Relaxed point defects in BaGa4O7 (C2/c)

Each is one defect in a periodic cell, named by the atoms that it adds and removes. Nearby atoms may have rearranged, and its site needn't be the most stable one. Unless it was free, the lattice is the bulk crystal's, which may come from another functional.

Bi in place of one Ga atom (Ba8BiGa31O56, charge +2), loosely relaxed in r2SCAN:
96
Lattice="-1.4555 9.4102 5.6001 -1.4555 -9.4102 5.6001 12.2077 0 5.5943" pbc="T T T"
Ga 1.977 -0.853 1.595
O 3.722 -0.579 2.176
O 0.854 -0.393 2.991
O 0.893 2.307 3.562
Ga 4.145 -0.619 4.017
Bi 0.482 4.199 4.089
O 5.722 0.243 4.19
Ga 0.582 -5.336 4.303
Ga 7.327 -0.569 4.368
Ga 1.235 0.674 4.435
O 3.951 -2.295 4.631
O -1.062 -4.544 4.708
O 2.982 0.512 4.985
O 3.586 4.269 5.163
O 3.836 -5.09 5.288
O 10.534 -0.295 5.351
O 0.108 0.376 5.821
O 1.007 -5.337 6.164
O 7.696 -0.58 6.222
O 0.861 4.093 6.183
O 0.045 -2.393 6.395
O 6.859 2.277 6.534
O 0.095 6.941 6.46
Ga 2.784 -5.533 6.716
Ga 2.708 3.865 6.712
Ga -0.236 -4.109 6.78
Ga 9.463 -0.817 6.751
Ga 3.378 0.585 6.833
Ba 11.797 1.676 6.907
Ba 5.089 -2.874 6.989
O 4.99 -0.213 7.011
Ba 5.024 6.555 7.013
Ga 0.457 -0.818 7.217
Ga 6.588 0.618 7.18
Ga 7.283 3.891 7.223
Ga -0.223 5.337 7.192
Ga 7.349 -5.544 7.277
O -1.855 4.539 7.346
O 9.971 -2.418 7.434
O 3.138 2.267 7.43
O 3.177 -7.141 7.45
O -1.787 -4.919 7.475
O 2.225 -0.568 7.785
O 9.083 4.107 7.793
O 9.134 -5.255 7.865
O 3.15 -4.346 8.089
O 3.029 5.074 8.051
O 9.847 0.328 8.152
O -0.625 -0.352 8.615
O 6.312 -5.07 8.701
O 6.295 4.367 8.687
O 0.308 -3.894 8.776
O 6.997 0.626 9.03
O 0.233 5.295 9.012
O 6.268 -2.254 9.331
O -0.68 2.411 9.285
O 6.167 7.176 9.345
Ga 2.096 -3.831 9.468
Ga 2.03 5.513 9.53
Ga 2.677 -0.588 9.621
Ga 8.775 0.809 9.559
Ga 9.298 4.075 9.632
Ga 9.541 -5.286 9.689
Ba 4.307 -6.513 9.772
Ba 11.03 -1.765 9.758
O 4.293 0.206 9.797
Ba 4.338 2.866 9.785
Ga 5.903 -0.61 9.971
Ga -0.226 0.804 10.011
Ga 6.627 -3.873 10.066
O 10.881 4.998 10.091
Ga 6.542 5.566 10.071
O 9.285 -6.971 10.245
O 9.343 2.406 10.239
O 2.492 -2.266 10.258
O 1.53 0.554 10.581
O 8.32 5.269 10.644
O 8.419 -4.144 10.677
O 9.117 -0.341 10.962
O -1.32 0.314 11.409
O 5.519 -4.327 11.456
O 5.541 5.043 11.494
O 6.272 -0.629 11.829
O 5.522 2.255 12.127
Ga 8.048 -0.85 12.36
Ga 1.943 0.601 12.425
Ga 8.773 -4.122 12.51
Ga 8.765 5.314 12.463
O 3.556 -0.206 12.592
Ba 10.325 1.783 12.622
Ga 5.169 0.603 12.754
O 8.582 -2.441 13.085
O 8.372 0.322 13.759
O 5.519 0.63 14.615
Ga 7.286 0.857 15.134
Ba 9.585 -1.685 15.413

Bi in place of one Ga atom (Ba8BiGa31O56), loosely relaxed in r2SCAN:
96
Lattice="-1.4555 9.4102 5.6001 -1.4555 -9.4102 5.6001 12.2077 0 5.5943" pbc="T T T"
Ga 1.804 -0.705 1.693
O 3.531 -0.434 2.377
O 0.685 -0.186 3.073
O -0.113 2.569 3.902
O -0.958 -4.425 4.014
Ga 4.178 -0.841 4.096
O 4.584 -2.586 4.243
Ga 0.644 -5.251 4.274
Ga 0.426 4.259 4.275
Ga 7.288 -0.587 4.393
O 5.637 0.188 4.511
Bi 1.413 1.163 4.541
O 3.912 4.129 5.173
O 3.938 -5.2 5.282
O 2.887 -0.485 5.348
O 10.399 -0.179 5.397
O 0.07 0.402 5.96
O 1.081 -5.14 6.09
O 1.07 4.282 6.053
O 7.622 -0.693 6.283
O -0.054 -2.375 6.582
O 6.911 2.221 6.578
Ga 2.806 3.717 6.569
O 0.005 7.086 6.556
Ga 2.818 -5.501 6.701
O -1.733 -4.896 6.807
Ga 9.413 -0.823 6.805
O -1.666 4.541 6.81
Ba 5.226 -2.963 6.905
Ga 3.358 0.261 6.967
Ba 11.559 1.87 7.011
Ga -0.124 -4.099 7.081
Ga -0.068 5.371 7.102
Ba 5.101 6.444 7.057
Ga 7.48 -5.579 7.174
Ga 6.575 0.571 7.22
O 3.072 2.03 7.184
Ga 7.453 3.855 7.2
O 10.043 -2.407 7.443
Ga 0.374 -0.796 7.359
O 3.076 -7.099 7.527
O 5.004 -0.324 7.456
O 9.245 4.071 7.712
O 2.106 -0.631 8.037
O 3.247 4.722 8.028
O 3.192 -4.286 8.052
O 9.664 0.351 8.209
O 6.446 -4.99 8.577
O 6.404 4.429 8.59
O -0.754 -0.321 8.726
O 0.341 -4.354 8.88
O 0.412 5.247 8.916
O 6.844 -8.693 9.049
O 6.857 0.706 9.117
O 6.213 -2.245 9.32
O -0.643 2.457 9.309
O 6.319 7.224 9.323
Ga 2.22 5.31 9.428
Ga 2.094 -4 9.496
Ga 9.607 -5.214 9.596
Ga 8.65 0.938 9.62
Ba 4.501 2.788 9.642
Ga 9.59 4.16 9.597
O 11.107 5.187 9.566
Ba 4.559 -6.559 9.712
Ga 2.527 -0.709 9.842
Ba 10.979 -1.707 9.866
Ga 5.764 -0.618 9.936
Ga 6.725 -3.844 10.01
Ga 6.735 5.583 10.002
O 4.117 0.145 10.116
Ga -0.363 0.847 10.106
O 9.157 -6.848 10.208
O 9.031 2.588 10.288
O 2.364 -2.426 10.38
O 8.524 -3.974 10.533
O 8.515 5.43 10.535
O 1.351 0.429 10.762
O 9.034 -0.213 11.017
O 5.648 -4.426 11.378
O 5.679 4.97 11.363
O -1.467 0.49 11.529
O 6.151 -0.654 11.84
O 5.405 2.236 12.135
Ga 8.869 -4.042 12.426
Ga 7.94 -0.796 12.372
Ga 8.905 5.349 12.389
Ga 1.815 0.614 12.562
Ba 10.24 1.864 12.616
Ga 5.044 0.573 12.748
O 3.403 -0.225 12.882
O 8.472 -2.401 13.043
O 7.81 4.1 13.311
O 8.239 0.378 13.776
Ga 7.178 0.946 15.155
Ba 9.419 -1.663 15.464

Bi in place of one Ga atom (Ba8BiGa31O56, charge +1, atomic moments summing to 0.9 μB), loosely relaxed in r2SCAN:
96
Lattice="-1.4555 9.4102 5.6001 -1.4555 -9.4102 5.6001 12.2077 0 5.5943" pbc="T T T"
Ga 1.864 -0.779 1.639
O 3.593 -0.506 2.302
O 0.741 -0.272 3.044
O 0.29 2.674 3.634
Ga 4.238 -0.809 4.033
O -1.014 -4.457 4.129
Ga 0.599 -5.272 4.324
O 5.701 0.202 4.339
Ga 0.494 4.366 4.312
Ga 7.332 -0.611 4.395
O 4.351 -2.533 4.476
Bi 1.348 1.064 4.525
O 3.838 4.186 5.195
O 3.863 -5.229 5.294
O 2.967 -0.159 5.255
O 10.465 -0.229 5.363
O 0.006 0.391 5.937
O 1.003 4.199 6.107
O 1.015 -5.2 6.153
O 7.691 -0.665 6.254
O 0.021 -2.376 6.504
O 6.926 2.22 6.536
O 0.046 7.012 6.525
Ga 2.776 3.792 6.628
Ga 2.766 -5.536 6.73
Ga 9.473 -0.832 6.783
O -1.759 -4.876 6.937
Ba 11.622 1.846 6.898
O -1.728 4.509 6.937
Ba 5.187 -2.98 6.968
Ga 3.427 0.381 7.009
Ba 5.123 6.455 7.009
Ga -0.143 -4.07 7.094
Ga -0.126 5.33 7.147
Ga 7.427 -5.577 7.182
O 5.06 -0.323 7.23
Ga 6.637 0.576 7.206
Ga 7.423 3.846 7.189
Ga 0.412 -0.818 7.334
O 3.075 2.118 7.283
O 10.031 -2.434 7.425
O 3.028 -7.141 7.55
O 9.212 4.072 7.711
O 2.163 -0.627 7.954
O 3.161 -4.328 8.08
O 3.179 4.864 8.055
O 9.767 0.336 8.184
O 6.409 -5.014 8.599
O 6.369 4.381 8.587
O -0.702 -0.329 8.694
O 0.299 -4.107 8.928
O 6.89 -8.754 9.023
O 0.335 5.258 8.966
O 6.941 0.671 9.078
O 6.224 -2.238 9.328
O -0.685 2.449 9.33
O 6.238 7.174 9.32
Ga 2.084 -3.929 9.505
Ga 2.134 5.339 9.485
Ga 9.563 -5.241 9.561
Ga 8.731 0.886 9.595
Ga 9.551 4.142 9.577
Ba 4.503 -6.529 9.719
Ba 4.443 2.834 9.693
O 11.083 5.117 9.717
Ba 10.949 -1.778 9.841
Ga 2.592 -0.659 9.784
O 4.194 0.188 9.908
Ga 6.698 -3.849 10.008
Ga 5.834 -0.6 9.956
Ga 6.673 5.543 9.994
Ga -0.314 0.84 10.079
O 9.167 -6.887 10.173
O 9.235 2.505 10.254
O 2.429 -2.358 10.351
O 8.492 -4.018 10.531
O 8.45 5.349 10.53
O 1.426 0.504 10.685
O 9.049 -0.275 10.996
O 5.627 -4.411 11.386
O 5.619 4.968 11.371
O -1.416 0.42 11.49
O 6.177 -0.64 11.83
O 5.401 2.232 12.132
Ga 8.832 -4.065 12.4
Ga 7.962 -0.828 12.364
Ga 8.864 5.324 12.367
Ga 1.844 0.61 12.509
O 3.438 -0.237 12.713
Ba 10.196 1.852 12.677
Ga 5.067 0.574 12.757
O 8.467 -2.43 13.05
O 7.763 4.094 13.299
O 8.277 0.341 13.762
Ga 7.212 0.898 15.135
Ba 9.475 -1.691 15.436

Bi in place of one Ga atom (Ba8BiGa31O56, charge +2), loosely relaxed in HSE06:
96
Lattice="-1.4555 9.4102 5.6001 -1.4555 -9.4102 5.6001 12.2077 0 5.5943" pbc="T T T"
Ga 1.941 -0.857 1.618
O 3.617 -0.465 2.314
O 0.789 -0.473 3.102
O 0.778 2.545 3.65
O -1.059 -4.522 4.118
Ga 4.222 -0.683 4.09
O 5.78 0.175 4.125
O -1.06 4.944 4.103
Ga 0.553 -5.316 4.347
Ga 7.383 -0.626 4.375
Ga 0.574 4.274 4.361
Bi 1.265 0.837 4.544
O 3.861 -2.318 4.664
O 3.137 0.515 5.185
O 3.826 -5.087 5.326
O 3.809 4.268 5.291
O 10.543 -0.258 5.366
O 0.006 0.412 6.028
O 0.988 -5.205 6.166
O 7.768 -0.605 6.211
O 0.996 4.15 6.16
O 0.001 -2.381 6.531
O 6.936 2.246 6.522
O 0.039 6.96 6.538
Ga 2.748 -5.504 6.743
Ga 2.781 3.886 6.747
Ga 9.529 -0.834 6.771
O -1.779 -4.879 6.925
O 5.078 -0.252 6.919
Ba 11.675 1.853 6.903
O -1.77 4.496 6.906
Ba 5.109 -2.956 6.974
Ba 5.136 6.477 6.979
Ga -0.164 -4.082 7.115
Ga 6.671 0.595 7.148
Ga 7.382 -5.536 7.207
Ga 7.39 3.86 7.206
Ga -0.165 5.28 7.156
Ga 3.518 0.548 7.266
O 10.02 -2.452 7.41
Ga 0.408 -0.875 7.417
O 3.115 -7.112 7.494
O 3.115 2.266 7.501
O 9.176 4.085 7.738
O 2.162 -0.565 7.914
O 3.115 -4.333 8.12
O 3.107 5.067 8.116
O 9.854 0.299 8.188
O 6.354 -5.009 8.617
O 6.34 4.367 8.61
O -0.706 -0.383 8.745
O 0.282 -4.123 8.948
O 7 0.609 9.006
O 0.263 5.192 8.965
O 6.144 -2.241 9.341
O 6.203 7.142 9.332
O -0.771 2.399 9.38
Ga 2.063 -3.915 9.544
O 4.202 0.206 9.525
Ga 2.021 5.475 9.534
Ga 9.515 -5.283 9.577
Ga 8.775 0.842 9.567
Ga 9.547 4.097 9.592
Ba 4.412 -6.503 9.763
Ga 2.587 -0.632 9.781
Ba 4.373 2.966 9.796
Ba 10.84 -1.914 9.864
Ga 5.838 -0.572 9.91
Ga 6.646 -3.845 10.013
Ga 6.665 5.525 10.003
Ga -0.341 0.81 10.113
O 9.206 -6.941 10.184
O 9.32 2.438 10.226
O 2.43 -2.321 10.323
O 8.444 -4.057 10.534
O 8.443 5.299 10.533
O 1.41 0.497 10.683
O 9.066 -0.302 10.978
O 5.614 -4.387 11.416
O 5.609 5.021 11.403
O -1.403 0.378 11.548
O 6.207 -0.561 11.76
O 5.419 2.265 12.148
Ga 7.973 -0.841 12.338
Ga 8.8 -4.093 12.403
Ga 8.825 5.302 12.379
O 3.503 -0.181 12.456
Ga 1.884 0.63 12.502
Ba 10.139 1.858 12.71
Ga 5.11 0.61 12.754
O 8.473 -2.443 13.017
O 7.717 4.096 13.32
O 8.3 0.293 13.751
O 5.512 0.591 14.591
Ga 7.266 0.849 15.139
Ba 9.487 -1.799 15.418

Bi in place of one Ga atom (Ba8BiGa31O56, charge +1, atomic moments summing to 0.9 μB), loosely relaxed in HSE06:
96
Lattice="-1.4555 9.4102 5.6001 -1.4555 -9.4102 5.6001 12.2077 0 5.5943" pbc="T T T"
Ga 1.874 -0.779 1.656
O 3.602 -0.493 2.307
O 0.77 -0.272 3.073
O 0.279 2.653 3.664
Ga 4.238 -0.816 4.035
O -1.026 -4.473 4.132
Ga 0.584 -5.287 4.317
O 5.713 0.177 4.315
Ga 0.49 4.36 4.301
Ga 7.347 -0.612 4.384
O 4.291 -2.536 4.469
Bi 1.348 1.059 4.548
O 3.815 4.185 5.185
O 3.847 -5.232 5.278
O 2.988 -0.133 5.257
O 10.497 -0.228 5.365
O 0.033 0.399 5.965
O 1.016 -5.183 6.139
O 1.005 4.237 6.091
O 7.725 -0.62 6.236
O 0.01 -2.372 6.528
O 6.902 2.237 6.554
Ga 2.767 3.799 6.625
O 0.005 7.024 6.564
Ga 2.765 -5.535 6.716
Ga 9.496 -0.82 6.778
O -1.77 -4.866 6.937
Ba 11.646 1.851 6.9
O -1.747 4.515 6.933
Ba 5.162 -2.975 6.964
Ga 3.432 0.393 7.019
Ba 5.106 6.455 7.016
Ga -0.153 -4.07 7.083
Ga -0.144 5.328 7.136
Ga 7.405 -5.565 7.19
O 5.067 -0.307 7.208
Ga 6.644 0.583 7.196
Ga 7.401 3.86 7.197
O 3.068 2.126 7.251
O 10.04 -2.422 7.419
Ga 0.414 -0.823 7.352
O 3.06 -7.135 7.517
O 9.18 4.115 7.731
O 2.162 -0.602 7.961
O 3.142 -4.332 8.064
O 3.168 4.859 8.052
O 9.791 0.338 8.179
O 6.377 -5.015 8.601
O 6.348 4.387 8.594
O -0.688 -0.342 8.714
O 0.301 -4.141 8.911
O 0.327 5.208 8.944
O 6.972 0.637 9.061
O 6.196 -2.252 9.337
O 6.231 7.166 9.331
O -0.705 2.428 9.357
Ga 2.08 -3.941 9.494
Ga 2.117 5.33 9.474
Ga 9.548 -5.247 9.578
Ga 8.755 0.885 9.586
Ga 9.538 4.148 9.59
Ba 4.477 -6.539 9.732
Ba 4.428 2.841 9.696
O 11.08 5.104 9.718
Ba 10.976 -1.777 9.843
Ga 2.603 -0.672 9.785
Ga 5.845 -0.605 9.944
O 4.205 0.177 9.877
Ga 6.67 -3.86 10.012
Ga 6.656 5.538 10.002
Ga -0.312 0.826 10.093
O 9.187 -6.9 10.174
O 9.249 2.502 10.24
O 2.452 -2.374 10.325
O 8.458 -4.049 10.545
O 8.425 5.328 10.551
O 1.421 0.459 10.699
O 9.075 -0.266 10.988
O 5.601 -4.41 11.39
O 5.604 4.976 11.38
O -1.397 0.416 11.513
O 6.214 -0.604 11.811
O 5.403 2.243 12.138
Ga 8.824 -4.058 12.409
Ga 7.99 -0.811 12.355
Ga 8.847 5.329 12.384
Ga 1.864 0.61 12.511
O 3.465 -0.221 12.684
Ga 5.092 0.583 12.749
Ba 10.217 1.85 12.669
O 8.5 -2.411 13.029
O 7.728 4.128 13.323
O 8.299 0.346 13.757
O 5.472 0.629 14.612
Ga 7.239 0.889 15.135
Ba 9.492 -1.699 15.432

Bi in place of one Ga atom (Ba8BiGa31O56), loosely relaxed in HSE06:
96
Lattice="-1.4555 9.4102 5.6001 -1.4555 -9.4102 5.6001 12.2077 0 5.5943" pbc="T T T"
Ga 1.907 -0.758 1.662
O 3.657 -0.554 2.299
O 0.823 -0.168 3.032
O -0.006 2.58 3.797
Ga 4.242 -0.868 4.07
O -1.051 -4.435 4.165
Ba -1.091 -1.689 4.217
Ga 0.558 -5.261 4.319
O 4.514 -2.619 4.315
O 5.711 0.173 4.321
Ga 0.362 4.266 4.281
Ga 7.358 -0.594 4.373
Bi 1.498 1.196 4.498
O 3.782 4.169 5.202
O 3.798 -5.22 5.309
O 2.964 -0.411 5.295
O 10.539 -0.22 5.349
O 0.17 0.401 5.911
O 0.955 4.206 6.091
O 0.96 -5.207 6.158
O 7.759 -0.569 6.218
O 0.008 -2.38 6.554
O 6.87 2.262 6.59
Ga 2.708 3.708 6.603
O 0.01 7.039 6.58
Ga 2.71 -5.546 6.741
Ga 9.527 -0.785 6.763
Ga 3.441 0.29 6.94
Ba 11.713 1.865 6.944
Ba 5.084 -2.984 6.968
O -1.771 4.537 6.984
Ga -0.193 -4.068 7.106
Ga -0.152 5.34 7.13
Ba 4.965 6.428 7.107
Ga 7.362 -5.538 7.223
O 5.104 -0.324 7.245
Ga 6.658 0.589 7.204
O 3.098 2.037 7.196
Ga 7.343 3.894 7.239
Ga 0.485 -0.8 7.3
O 10.057 -2.378 7.435
O 3.039 -7.149 7.532
O 9.124 -5.208 7.777
O 9.113 4.182 7.773
O 2.215 -0.667 7.984
O 3.07 -4.333 8.087
O 3.107 4.725 8.056
O 9.799 0.389 8.155
O 6.308 -5.028 8.634
O 6.282 4.399 8.64
O -0.616 -0.298 8.675
O 0.229 -4.216 8.937
O 0.308 5.258 8.964
O 6.998 0.614 9.062
O 6.16 -2.274 9.337
O -0.677 2.461 9.347
O 6.257 7.181 9.338
Ga 2.001 -3.957 9.526
Ga 2.111 5.313 9.472
Ga 9.525 -5.216 9.622
Ga 8.775 0.907 9.58
Ga 9.495 4.173 9.629
Ba 4.38 2.813 9.702
Ba 4.412 -6.536 9.773
Ga 2.621 -0.696 9.801
O 11.013 5.16 9.771
Ga 5.864 -0.616 9.938
O 4.223 0.148 9.928
Ga 6.609 -3.872 10.045
Ga 6.61 5.551 10.047
Ga -0.259 0.852 10.07
O 9.185 -6.88 10.202
O 9.112 2.545 10.271
O 2.401 -2.392 10.362
O 8.386 -4.068 10.59
O 8.369 5.334 10.606
O 1.473 0.491 10.701
O 9.145 -0.25 10.967
O 5.528 -4.388 11.429
O 5.548 5.01 11.425
O -1.337 0.416 11.485
O 6.275 -0.558 11.798
O 5.381 2.27 12.153
Ga 8.053 -0.756 12.344
Ga 8.783 -4.027 12.441
Ga 8.824 5.356 12.426
Ga 1.884 0.596 12.531
O 10.389 -4.846 12.558
Ba 10.363 1.853 12.573
O 3.497 -0.215 12.704
Ga 5.123 0.59 12.743
O 8.515 -2.362 13.035
O 8.357 0.415 13.738
O 5.512 0.63 14.605
Ga 7.284 0.911 15.129
Ba 9.573 -1.658 15.413
